Relaxed structures from a DFT study of a neutral As atom on Si's site in clean Si(001)-2×1, with its top layer of Ge

They can include metastable forms and reference structures, such as a clean host or a free molecule. Learned potentials proposed many of the starting structures, and made any amorphous part.

A slab (AsGe16H32Si207, net moment 1 μB), relaxed in r2SCAN+rVV10 with the first 64 atoms held:
256
Lattice="15.3748 0 0 0 15.3748 0 0 0 32.5" pbc="T T F"
H 1.133 1.922 6
H 2.711 1.922 6
H 4.977 1.922 6
H 6.554 1.922 6
H 8.82 1.922 6
H 10.398 1.922 6
H 12.664 1.922 6
H 14.242 1.922 6
H 1.133 5.766 6
H 2.711 5.766 6
H 4.977 5.766 6
H 6.554 5.766 6
H 8.82 5.766 6
H 10.398 5.766 6
H 12.664 5.766 6
H 14.242 5.766 6
H 1.133 9.609 6
H 2.711 9.609 6
H 4.977 9.609 6
H 6.554 9.609 6
H 8.82 9.609 6
H 10.398 9.609 6
H 12.664 9.609 6
H 14.242 9.609 6
H 1.133 13.453 6
H 2.711 13.453 6
H 4.977 13.453 6
H 6.554 13.453 6
H 8.82 13.453 6
H 10.398 13.453 6
H 12.664 13.453 6
H 14.242 13.453 6
Si 0 1.922 6.968
Si 3.844 1.922 6.968
Si 7.687 1.922 6.968
Si 11.531 1.922 6.968
Si 0 5.766 6.968
Si 3.844 5.766 6.968
Si 7.687 5.766 6.968
Si 11.531 5.766 6.968
Si 0 9.609 6.968
Si 3.844 9.609 6.968
Si 7.687 9.609 6.968
Si 11.531 9.609 6.968
Si 0 13.453 6.968
Si 3.844 13.453 6.968
Si 7.687 13.453 6.968
Si 11.531 13.453 6.968
Si 0 0 8.327
Si 3.844 0 8.327
Si 7.687 0 8.327
Si 11.531 0 8.327
Si 0 3.844 8.327
Si 3.844 3.844 8.327
Si 7.687 3.844 8.327
Si 11.531 3.844 8.327
Si 0 7.687 8.327
Si 3.844 7.687 8.327
Si 7.687 7.687 8.327
Si 11.531 7.687 8.327
Si 0 11.531 8.327
Si 3.844 11.531 8.327
Si 7.687 11.531 8.327
Si 11.531 11.531 8.327
Si 1.922 0 9.682
Si 5.766 0 9.687
Si 9.609 0 9.681
Si 13.453 0 9.687
Si 1.922 3.844 9.682
Si 5.765 3.844 9.687
Si 9.609 3.844 9.681
Si 13.453 3.844 9.687
Si 1.922 7.688 9.682
Si 5.766 7.687 9.687
Si 9.609 7.688 9.681
Si 13.453 7.687 9.687
Si 1.922 11.531 9.682
Si 5.765 11.531 9.687
Si 9.609 11.531 9.681
Si 13.453 11.531 9.687
Si 1.922 1.922 11.038
Si 5.766 1.922 11.048
Si 9.609 1.922 11.038
Si 13.453 1.922 11.048
Si 1.922 5.766 11.038
Si 5.765 5.766 11.048
Si 9.609 5.766 11.037
Si 13.453 5.766 11.048
Si 1.922 9.609 11.038
Si 5.765 9.609 11.048
Si 9.609 9.609 11.038
Si 13.453 9.609 11.048
Si 1.922 13.453 11.038
Si 5.765 13.453 11.048
Si 9.609 13.453 11.037
Si 13.453 13.453 11.048
Si 0.006 1.921 12.402
Si 3.838 1.922 12.402
Si 7.693 1.921 12.401
Si 11.525 1.921 12.401
Si 0.006 5.765 12.402
Si 3.838 5.766 12.402
Si 7.693 5.766 12.401
Si 11.525 5.766 12.401
Si 0.006 9.609 12.402
Si 3.838 9.61 12.402
Si 7.693 9.61 12.401
Si 11.525 9.61 12.401
Si 0.006 13.452 12.401
Si 3.838 13.454 12.401
Si 7.693 13.453 12.401
Si 11.525 13.453 12.401
Si 3.833 0 13.761
Si 7.694 -0.001 13.761
Si 11.519 0 13.76
Si 0.013 3.843 13.761
Si 3.837 3.844 13.76
Si 7.7 3.843 13.759
Si 11.526 3.844 13.76
Si 0.007 7.687 13.76
Si 3.831 7.688 13.761
Si 7.692 7.688 13.76
Si 11.519 7.688 13.759
Si 0.011 11.531 13.761
Si 3.836 11.533 13.761
Si 7.699 11.531 13.76
Si 11.525 11.532 13.761
Si 0.008 15.373 13.761
Si 1.92 -0.001 15.139
Si 5.763 -0.001 15.103
Si 1.926 3.843 15.14
Si 5.77 3.843 15.098
Si 9.613 3.842 15.137
Si 13.457 3.843 15.1
Si 1.918 7.688 15.14
Si 5.761 7.689 15.101
Si 9.605 7.689 15.137
Si 13.449 7.688 15.099
Si 1.924 11.532 15.139
Si 5.768 11.535 15.099
Si 9.612 11.533 15.139
Si 13.455 11.532 15.102
Si 9.606 15.372 15.139
Si 13.45 15.371 15.099
Si 13.458 1.918 16.448
Si 5.763 5.764 16.449
Si 13.456 5.767 16.449
Si 5.76 9.613 16.449
Si 1.924 1.921 16.506
Si 5.766 1.923 16.452
Si 9.611 1.92 16.504
Si 1.922 5.765 16.507
Si 9.609 5.765 16.501
Si 1.92 9.61 16.506
Si 9.607 9.611 16.504
Si 13.452 9.608 16.452
Si 1.922 13.453 16.508
Si 5.767 13.453 16.455
Si 9.609 13.453 16.51
Si 13.451 13.453 16.455
Si 3.874 1.921 17.839
Si 7.662 1.917 17.837
Si 11.563 1.908 17.832
Si 15.349 1.919 17.838
Si 3.872 5.767 17.839
Si 7.659 5.763 17.832
Si 11.559 5.768 17.832
Si 15.346 5.764 17.839
Si 3.869 9.613 17.838
Si 7.655 9.623 17.832
Si 11.556 9.614 17.837
Si 15.344 9.611 17.839
Si 3.872 13.453 17.839
Si 7.66 13.453 17.844
Si 11.558 13.453 17.843
Si 15.346 13.453 17.839
Si 3.91 -0.001 19.199
Si 7.665 0.001 19.203
Si 15.349 -0.001 19.199
Si 3.873 3.844 19.196
Si 7.618 3.843 19.195
Si 11.583 3.838 19.177
Si 15.316 3.841 19.196
Si 3.903 7.69 19.196
Si 7.635 7.693 19.176
Si 11.6 7.688 19.195
Si 15.345 7.687 19.196
Si 3.869 11.533 19.2
Si 7.626 11.533 19.209
Si 11.553 11.53 19.203
Si 15.308 11.532 19.199
Si 11.593 15.372 19.208
Si 9.609 3.777 20.423
Si 9.61 7.754 20.422
Si 1.946 0 20.464
Si 9.631 0.002 20.479
Si 1.903 3.844 20.465
Si 1.94 7.689 20.464
Si 1.897 11.534 20.465
Si 9.588 11.529 20.48
Si 5.792 -0.002 20.646
Si 13.435 3.836 20.646
Si 5.783 7.695 20.645
Si 13.427 11.532 20.646
Si 5.742 3.837 20.65
Si 13.477 7.694 20.65
Si 5.739 11.533 20.651
Si 13.48 15.373 20.651
As 9.609 5.766 21.739
Si 1.927 1.922 21.803
Si 9.623 1.914 21.843
Si 1.922 5.767 21.804
Si 1.918 9.611 21.803
Si 9.596 9.616 21.843
Si 1.922 13.455 21.806
Si 9.609 13.453 21.816
Si 5.768 1.915 22.041
Si 13.456 1.919 22.044
Si 5.772 5.769 22.024
Si 13.446 5.762 22.025
Si 5.762 9.612 22.044
Si 13.45 9.616 22.041
Si 5.767 13.455 22.042
Si 13.452 13.45 22.042
Si 3.769 1.79 23.305
Si 11.47 1.783 23.327
Si 7.763 2.046 23.31
Si 0.084 2.05 23.302
Si 0.071 5.634 23.304
Si 7.771 5.666 23.311
Si 3.772 5.894 23.303
Si 11.447 5.865 23.311
Si 3.76 9.478 23.303
Si 11.456 9.484 23.31
Si 0.075 9.739 23.304
Si 7.749 9.746 23.326
Si 0.077 13.321 23.305
Si 7.765 13.331 23.306
Si 3.767 13.582 23.304
Si 11.454 13.573 23.307
Ge 8.626 -0.001 24.115
Ge 2.914 3.842 24.116
Ge 0.93 7.686 24.117
Ge 2.906 11.531 24.115
Ge 10.592 11.531 24.113
Ge 0.937 15.371 24.117
Ge 10.602 3.811 24.155
Ge 8.615 7.719 24.158
Ge 0.533 3.842 24.912
Ge 8.223 3.858 24.891
Ge 3.313 7.686 24.912
Ge 10.995 7.673 24.894
Ge 0.529 11.529 24.913
Ge 8.224 11.545 24.909
Ge 3.317 15.373 24.914
Ge 10.996 15.359 24.91

A slab (AsGe16H32Si207, net moment 1 μB), relaxed in r2SCAN+rVV10 with the first 64 atoms held:
256
Lattice="15.3748 0 0 0 15.3748 0 0 0 32.5" pbc="T T F"
H 1.133 1.922 6
H 2.711 1.922 6
H 4.977 1.922 6
H 6.554 1.922 6
H 8.82 1.922 6
H 10.398 1.922 6
H 12.664 1.922 6
H 14.242 1.922 6
H 1.133 5.766 6
H 2.711 5.766 6
H 4.977 5.766 6
H 6.554 5.766 6
H 8.82 5.766 6
H 10.398 5.766 6
H 12.664 5.766 6
H 14.242 5.766 6
H 1.133 9.609 6
H 2.711 9.609 6
H 4.977 9.609 6
H 6.554 9.609 6
H 8.82 9.609 6
H 10.398 9.609 6
H 12.664 9.609 6
H 14.242 9.609 6
H 1.133 13.453 6
H 2.711 13.453 6
H 4.977 13.453 6
H 6.554 13.453 6
H 8.82 13.453 6
H 10.398 13.453 6
H 12.664 13.453 6
H 14.242 13.453 6
Si 0 1.922 6.968
Si 3.844 1.922 6.968
Si 7.687 1.922 6.968
Si 11.531 1.922 6.968
Si 0 5.766 6.968
Si 3.844 5.766 6.968
Si 7.687 5.766 6.968
Si 11.531 5.766 6.968
Si 0 9.609 6.968
Si 3.844 9.609 6.968
Si 7.687 9.609 6.968
Si 11.531 9.609 6.968
Si 0 13.453 6.968
Si 3.844 13.453 6.968
Si 7.687 13.453 6.968
Si 11.531 13.453 6.968
Si 0 0 8.327
Si 3.844 0 8.327
Si 7.687 0 8.327
Si 11.531 0 8.327
Si 0 3.844 8.327
Si 3.844 3.844 8.327
Si 7.687 3.844 8.327
Si 11.531 3.844 8.327
Si 0 7.687 8.327
Si 3.844 7.687 8.327
Si 7.687 7.687 8.327
Si 11.531 7.687 8.327
Si 0 11.531 8.327
Si 3.844 11.531 8.327
Si 7.687 11.531 8.327
Si 11.531 11.531 8.327
Si 1.922 0 9.682
Si 5.765 0 9.687
Si 9.609 0 9.681
Si 13.453 0 9.687
Si 1.922 3.844 9.682
Si 5.766 3.844 9.687
Si 9.609 3.844 9.681
Si 13.453 3.844 9.687
Si 1.922 7.688 9.682
Si 5.765 7.688 9.687
Si 9.609 7.688 9.681
Si 13.453 7.688 9.687
Si 1.922 11.531 9.682
Si 5.766 11.531 9.687
Si 9.609 11.531 9.681
Si 13.453 11.531 9.687
Si 1.922 1.922 11.038
Si 5.765 1.922 11.048
Si 9.609 1.922 11.037
Si 13.453 1.922 11.048
Si 1.922 5.766 11.038
Si 5.765 5.766 11.047
Si 9.609 5.766 11.037
Si 13.453 5.766 11.047
Si 1.922 9.609 11.038
Si 5.765 9.609 11.048
Si 9.609 9.61 11.037
Si 13.453 9.609 11.048
Si 1.922 13.453 11.038
Si 5.765 13.453 11.047
Si 9.609 13.453 11.038
Si 13.453 13.453 11.047
Si 0.006 1.921 12.402
Si 3.838 1.922 12.402
Si 7.693 1.921 12.401
Si 11.525 1.921 12.401
Si 0.006 5.765 12.401
Si 3.838 5.766 12.401
Si 7.693 5.765 12.401
Si 11.525 5.766 12.401
Si 0.006 9.61 12.402
Si 3.838 9.61 12.402
Si 7.693 9.61 12.401
Si 11.525 9.61 12.401
Si 0.006 13.453 12.401
Si 3.838 13.453 12.401
Si 7.693 13.452 12.401
Si 11.525 13.453 12.401
Si 0.011 -0.001 13.761
Si 3.836 -0.001 13.761
Si 7.699 -0.001 13.76
Si 11.525 0 13.761
Si 0.007 3.843 13.76
Si 3.831 3.844 13.761
Si 7.692 3.843 13.76
Si 11.519 3.844 13.759
Si 0.013 7.687 13.76
Si 3.837 7.688 13.76
Si 7.7 7.687 13.759
Si 11.526 7.688 13.76
Si 0.008 11.532 13.761
Si 3.833 11.532 13.762
Si 7.694 11.531 13.761
Si 11.519 11.532 13.76
Si 1.924 -0.001 15.139
Si 13.456 -0.001 15.102
Si 1.918 3.843 15.14
Si 5.761 3.843 15.101
Si 9.605 3.842 15.137
Si 13.449 3.843 15.099
Si 1.925 7.688 15.14
Si 5.77 7.688 15.099
Si 9.613 7.689 15.137
Si 13.457 7.689 15.1
Si 1.92 11.532 15.139
Si 5.763 11.532 15.103
Si 9.606 11.534 15.139
Si 13.45 11.534 15.099
Si 5.768 15.371 15.099
Si 9.612 15.372 15.139
Si 5.76 1.918 16.448
Si 5.763 5.767 16.449
Si 13.455 5.765 16.449
Si 13.458 9.613 16.448
Si 1.92 1.921 16.507
Si 9.607 1.92 16.504
Si 13.452 1.923 16.451
Si 1.922 5.766 16.507
Si 9.609 5.765 16.501
Si 1.924 9.61 16.507
Si 5.766 9.608 16.452
Si 9.611 9.611 16.504
Si 1.922 13.453 16.508
Si 5.767 13.453 16.456
Si 9.609 13.453 16.51
Si 13.451 13.453 16.455
Si 3.869 1.919 17.838
Si 7.655 1.908 17.832
Si 11.556 1.917 17.837
Si 15.344 1.921 17.839
Si 3.872 5.764 17.839
Si 7.66 5.768 17.832
Si 11.559 5.763 17.832
Si 15.346 5.767 17.839
Si 3.874 9.611 17.839
Si 7.662 9.614 17.837
Si 11.564 9.622 17.831
Si 15.349 9.613 17.838
Si 3.872 13.453 17.839
Si 7.661 13.453 17.844
Si 11.558 13.452 17.844
Si 15.346 13.453 17.839
Si 3.869 -0.001 19.2
Si 11.553 0.001 19.202
Si 15.308 -0.001 19.198
Si 3.903 3.841 19.196
Si 7.635 3.838 19.177
Si 11.6 3.842 19.195
Si 15.345 3.844 19.195
Si 3.873 7.687 19.196
Si 7.618 7.688 19.195
Si 11.583 7.693 19.176
Si 15.316 7.69 19.196
Si 3.91 11.532 19.198
Si 7.666 11.53 19.203
Si 11.593 11.533 19.208
Si 15.349 11.533 19.199
Si 7.626 15.372 19.209
Si 9.61 3.776 20.422
Si 9.609 7.754 20.423
Si 1.897 0.001 20.464
Si 9.588 0.002 20.48
Si 1.939 3.844 20.464
Si 1.903 7.689 20.464
Si 1.947 11.533 20.464
Si 9.631 11.528 20.48
Si 13.426 -0.001 20.646
Si 5.783 3.835 20.646
Si 13.477 3.838 20.65
Si 13.435 7.696 20.645
Si 5.792 11.532 20.646
Si 5.742 7.693 20.65
Si 13.48 11.533 20.651
Si 5.739 15.372 20.651
As 9.608 5.765 21.738
Si 1.917 1.923 21.804
Si 9.595 1.915 21.844
Si 1.922 5.767 21.803
Si 1.927 9.611 21.804
Si 9.623 9.616 21.845
Si 1.922 13.454 21.806
Si 9.609 13.452 21.816
Si 5.762 1.919 22.044
Si 13.45 1.915 22.041
Si 5.772 5.761 22.025
Si 13.445 5.769 22.024
Si 5.768 9.615 22.041
Si 13.457 9.612 22.044
Si 5.767 13.45 22.042
Si 13.451 13.455 22.041
Si 0.074 1.788 23.304
Si 7.749 1.784 23.327
Si 11.456 2.049 23.31
Si 3.759 2.051 23.302
Si 3.772 5.636 23.303
Si 11.446 5.666 23.31
Si 0.071 5.893 23.302
Si 7.772 5.863 23.312
Si 0.084 9.478 23.302
Si 7.762 9.483 23.311
Si 3.768 9.74 23.305
Si 11.47 9.748 23.327
Si 3.767 13.323 23.306
Si 11.454 13.333 23.306
Si 0.077 13.58 23.304
Si 7.765 13.572 23.307
Ge 10.593 0.002 24.112
Ge 0.928 3.841 24.116
Ge 2.914 7.687 24.116
Ge 0.938 11.53 24.117
Ge 8.625 11.529 24.115
Ge 2.906 15.373 24.116
Ge 8.615 3.81 24.16
Ge 10.601 7.721 24.152
Ge 3.311 3.844 24.912
Ge 10.997 3.861 24.894
Ge 0.532 7.684 24.911
Ge 8.223 7.67 24.892
Ge 3.316 11.531 24.914
Ge 10.994 11.548 24.91
Ge 0.527 15.372 24.913
Ge 8.225 15.359 24.908

A slab (AsGe16H32Si207, net moment 1 μB), relaxed in r2SCAN+rVV10 with the first 64 atoms held:
256
Lattice="15.3748 0 0 0 15.3748 0 0 0 32.5" pbc="T T F"
H 1.133 1.922 6
H 2.711 1.922 6
H 4.977 1.922 6
H 6.554 1.922 6
H 8.82 1.922 6
H 10.398 1.922 6
H 12.664 1.922 6
H 14.242 1.922 6
H 1.133 5.766 6
H 2.711 5.766 6
H 4.977 5.766 6
H 6.554 5.766 6
H 8.82 5.766 6
H 10.398 5.766 6
H 12.664 5.766 6
H 14.242 5.766 6
H 1.133 9.609 6
H 2.711 9.609 6
H 4.977 9.609 6
H 6.554 9.609 6
H 8.82 9.609 6
H 10.398 9.609 6
H 12.664 9.609 6
H 14.242 9.609 6
H 1.133 13.453 6
H 2.711 13.453 6
H 4.977 13.453 6
H 6.554 13.453 6
H 8.82 13.453 6
H 10.398 13.453 6
H 12.664 13.453 6
H 14.242 13.453 6
Si 0 1.922 6.968
Si 3.844 1.922 6.968
Si 7.687 1.922 6.968
Si 11.531 1.922 6.968
Si 0 5.766 6.968
Si 3.844 5.766 6.968
Si 7.687 5.766 6.968
Si 11.531 5.766 6.968
Si 0 9.609 6.968
Si 3.844 9.609 6.968
Si 7.687 9.609 6.968
Si 11.531 9.609 6.968
Si 0 13.453 6.968
Si 3.844 13.453 6.968
Si 7.687 13.453 6.968
Si 11.531 13.453 6.968
Si 0 0 8.327
Si 3.844 0 8.327
Si 7.687 0 8.327
Si 11.531 0 8.327
Si 0 3.844 8.327
Si 3.844 3.844 8.327
Si 7.687 3.844 8.327
Si 11.531 3.844 8.327
Si 0 7.687 8.327
Si 3.844 7.687 8.327
Si 7.687 7.687 8.327
Si 11.531 7.687 8.327
Si 0 11.531 8.327
Si 3.844 11.531 8.327
Si 7.687 11.531 8.327
Si 11.531 11.531 8.327
Si 1.922 0 9.681
Si 5.765 0 9.687
Si 9.609 0 9.681
Si 13.453 0 9.688
Si 1.922 3.843 9.681
Si 5.766 3.843 9.687
Si 9.609 3.843 9.681
Si 13.453 3.844 9.687
Si 1.922 7.687 9.681
Si 5.765 7.687 9.687
Si 9.609 7.687 9.681
Si 13.453 7.687 9.687
Si 1.922 11.531 9.681
Si 5.766 11.531 9.687
Si 9.609 11.531 9.681
Si 13.453 11.531 9.687
Si 1.921 1.922 11.037
Si 5.766 1.922 11.048
Si 9.61 1.922 11.037
Si 13.453 1.923 11.049
Si 1.921 5.765 11.037
Si 5.766 5.765 11.047
Si 9.61 5.765 11.037
Si 13.453 5.766 11.048
Si 1.921 9.609 11.037
Si 5.766 9.609 11.047
Si 9.61 9.609 11.037
Si 13.453 9.609 11.048
Si 1.921 13.453 11.037
Si 5.766 13.453 11.048
Si 9.61 13.453 11.037
Si 13.453 13.452 11.049
Si 0.006 1.922 12.403
Si 3.837 1.921 12.401
Si 7.694 1.921 12.4
Si 11.525 1.922 12.403
Si 0.006 5.765 12.402
Si 3.837 5.765 12.4
Si 7.694 5.764 12.4
Si 11.525 5.765 12.402
Si 0.006 9.609 12.402
Si 3.837 9.61 12.4
Si 7.694 9.61 12.4
Si 11.525 9.61 12.402
Si 0.006 13.452 12.403
Si 3.837 13.454 12.401
Si 7.694 13.454 12.401
Si 11.525 13.453 12.403
Si 0.011 0 13.761
Si 3.836 0 13.76
Si 7.7 0 13.76
Si 11.525 0 13.761
Si 0.006 3.844 13.762
Si 3.83 3.843 13.759
Si 7.696 3.843 13.759
Si 11.52 3.845 13.762
Si 0.011 7.687 13.76
Si 3.835 7.688 13.757
Si 7.702 7.687 13.757
Si 11.526 7.688 13.76
Si 0.006 11.53 13.762
Si 3.83 11.532 13.759
Si 7.696 11.531 13.759
Si 11.52 11.53 13.762
Si 1.924 0 15.139
Si 5.769 0 15.098
Si 9.613 0 15.139
Si 13.456 0 15.101
Si 1.919 3.842 15.141
Si 5.762 3.838 15.096
Si 9.605 3.842 15.141
Si 13.45 3.842 15.102
Si 1.925 7.687 15.138
Si 5.769 7.687 15.093
Si 9.613 7.687 15.138
Si 13.456 7.687 15.102
Si 1.919 11.533 15.141
Si 5.762 11.537 15.095
Si 9.605 11.533 15.141
Si 13.45 11.532 15.102
Si 5.766 5.764 16.44
Si 5.766 9.611 16.439
Si 1.918 1.92 16.509
Si 5.765 1.92 16.451
Si 9.611 1.92 16.509
Si 13.452 1.921 16.453
Si 1.917 5.768 16.507
Si 9.616 5.767 16.507
Si 13.454 5.765 16.452
Si 1.917 9.607 16.508
Si 9.616 9.607 16.507
Si 13.454 9.61 16.452
Si 1.918 13.454 16.508
Si 5.765 13.455 16.451
Si 9.611 13.454 16.508
Si 13.452 13.454 16.453
Si 3.871 1.918 17.836
Si 7.659 1.915 17.836
Si 11.56 1.921 17.842
Si 15.343 1.918 17.841
Si 3.879 5.746 17.83
Si 7.654 5.746 17.829
Si 11.563 5.761 17.842
Si 15.345 5.764 17.843
Si 3.879 9.63 17.83
Si 7.654 9.628 17.83
Si 11.563 9.614 17.842
Si 15.345 9.61 17.843
Si 3.87 13.458 17.835
Si 7.659 13.459 17.835
Si 11.56 13.454 17.842
Si 15.343 13.456 17.841
Si 3.865 0 19.199
Si 7.626 0 19.204
Si 11.557 0 19.202
Si 15.309 0 19.206
Si 3.897 3.835 19.202
Si 7.668 3.834 19.197
Si 11.595 3.841 19.204
Si 15.343 3.84 19.197
Si 3.823 7.688 19.154
Si 7.684 7.687 19.158
Si 11.567 7.687 19.191
Si 15.315 7.687 19.201
Si 3.897 11.541 19.202
Si 7.668 11.541 19.197
Si 11.595 11.534 19.204
Si 15.343 11.534 19.197
Si 1.898 0 20.473
Si 9.589 0 20.472
Si 1.934 3.838 20.469
Si 9.631 3.838 20.472
Si 1.899 7.688 20.489
Si 9.61 7.687 20.483
Si 1.934 11.538 20.468
Si 9.631 11.536 20.472
Si 5.738 0 20.641
Si 5.79 3.83 20.631
As 5.746 7.687 20.638
Si 5.79 11.546 20.631
Si 13.425 0 20.654
Si 13.477 3.842 20.652
Si 13.432 7.687 20.655
Si 13.477 11.533 20.652
Si 1.916 1.922 21.812
Si 9.605 1.92 21.813
Si 1.923 5.756 21.806
Si 9.617 5.76 21.805
Si 1.923 9.62 21.807
Si 9.618 9.614 21.806
Si 1.917 13.454 21.811
Si 9.605 13.455 21.812
Si 5.761 1.917 22.043
Si 13.449 1.922 22.045
Si 13.455 5.763 22.042
Si 13.456 9.611 22.042
Si 5.761 13.457 22.044
Si 13.449 13.453 22.046
Si 5.775 5.711 22.076
Si 5.775 9.664 22.075
Si 0.075 1.792 23.308
Si 7.76 1.787 23.303
Si 3.761 2.048 23.3
Si 11.447 2.05 23.307
Si 3.755 5.64 23.305
Si 11.454 5.639 23.305
Si 0.085 5.887 23.302
Si 7.788 5.904 23.303
Si 0.085 9.486 23.302
Si 7.788 9.469 23.302
Si 3.755 9.734 23.304
Si 11.454 9.737 23.305
Si 3.761 13.326 23.301
Si 11.447 13.325 23.307
Si 0.076 13.581 23.309
Si 7.76 13.586 23.303
Ge 2.907 0 24.115
Ge 10.592 0.001 24.117
Ge 0.936 3.837 24.12
Ge 8.607 3.836 24.114
Ge 2.921 7.687 24.132
Ge 10.605 7.688 24.121
Ge 0.937 11.534 24.12
Ge 8.608 11.537 24.112
Ge 0.535 -0.001 24.912
Ge 8.217 -0.001 24.913
Ge 3.319 3.838 24.912
Ge 10.981 3.848 24.908
Ge 0.544 7.686 24.903
Ge 8.226 7.686 24.924
Ge 3.32 11.536 24.912
Ge 10.981 11.528 24.908
